Relaxed surfaces of TaB2 (P6/mmm)

Miller indices refer to the conventional cell with roughly a = 3.1 Å, c = 3.2 Å. A slab's termination, or an adsorbate's site, needn't be the most stable one. Unless it was free, the lattice is the bulk crystal's, which may come from another functional.

A (0001) slab (6 B and 3 Ta atoms), relaxed in r2SCAN with the first 4 atoms held:
9
Lattice="3.0901 0 0 -1.5451 2.6761 0 0 0 23.1652" pbc="T T F"
Ta 0 0 6.337
B 1.545 0.892 7.843
B 0 1.784 7.843
Ta 0 0 9.506
B 1.545 0.892 11.161
B 0 1.784 11.161
Ta 0 0 12.784
B 1.545 0.892 14.429
B 0 1.784 14.429

A (0001) slab with O added as an adsorbate (24 B, 1 O and 12 Ta atoms), relaxed in r2SCAN with the first 20 atoms held:
37
Lattice="6.1802 0 0 -3.0901 5.3522 0 0 0 23.1652" pbc="T T F"
B 1.545 0.892 6.238
B 4.635 0.892 6.238
B 0 1.784 6.238
B 3.09 1.784 6.238
B 0 3.568 6.238
B 3.09 3.568 6.238
B -1.545 4.46 6.238
B 1.545 4.46 6.238
Ta 0 0 7.883
Ta 3.09 0 7.883
Ta -1.545 2.676 7.883
Ta 1.545 2.676 7.883
B 1.545 0.892 9.506
B 4.635 0.892 9.506
B 0 1.784 9.506
B 3.09 1.784 9.506
B 0 3.568 9.506
B 3.09 3.568 9.506
B -1.545 4.46 9.506
B 1.545 4.46 9.506
Ta 3.09 0 11.163
Ta 1.547 2.677 11.162
Ta 4.633 2.677 11.162
Ta 3.09 5.35 11.162
B 1.54 0.895 12.834
B 4.64 0.895 12.834
B 0 1.784 12.781
B 3.09 1.793 12.839
B 0 3.562 12.834
B 3.09 3.568 12.796
B -1.553 4.456 12.839
B 1.553 4.456 12.839
Ta 3.09 0 14.3
Ta 0 0.034 14.389
Ta -1.515 2.659 14.389
Ta 1.515 2.659 14.389
O 0 1.784 15.534

A (0001) slab with O added as an adsorbate (24 B, 1 O and 12 Ta atoms), relaxed in r2SCAN with the first 20 atoms held:
37
Lattice="6.1802 0 0 -3.0901 5.3522 0 0 0 23.1652" pbc="T T F"
B 1.545 0.892 6.238
B 4.635 0.892 6.238
B 0 1.784 6.238
B 3.09 1.784 6.238
B 0 3.568 6.238
B 3.09 3.568 6.238
B -1.545 4.46 6.238
B 1.545 4.46 6.238
Ta 0 0 7.883
Ta 3.09 0 7.883
Ta -1.545 2.676 7.883
Ta 1.545 2.676 7.883
B 1.545 0.892 9.506
B 4.635 0.892 9.506
B 0 1.784 9.506
B 3.09 1.784 9.506
B 0 3.568 9.506
B 3.09 3.568 9.506
B -1.545 4.46 9.506
B 1.545 4.46 9.506
Ta -1.549 2.683 11.161
Ta 1.551 2.68 11.168
Ta -3.086 5.345 11.161
Ta -0.006 5.349 11.168
B 1.543 0.887 12.824
B 4.639 0.894 12.807
B -0.004 1.782 12.807
B 3.092 1.789 12.824
B -0.005 3.569 12.824
B 3.089 3.567 12.83
B -1.544 4.461 12.83
B 1.55 4.459 12.824
Ta 3.134 0.025 14.305
Ta 1.501 2.651 14.305
Ta -1.562 2.705 14.42
Ta -3.073 5.323 14.42
O -2.318 4.014 15.691
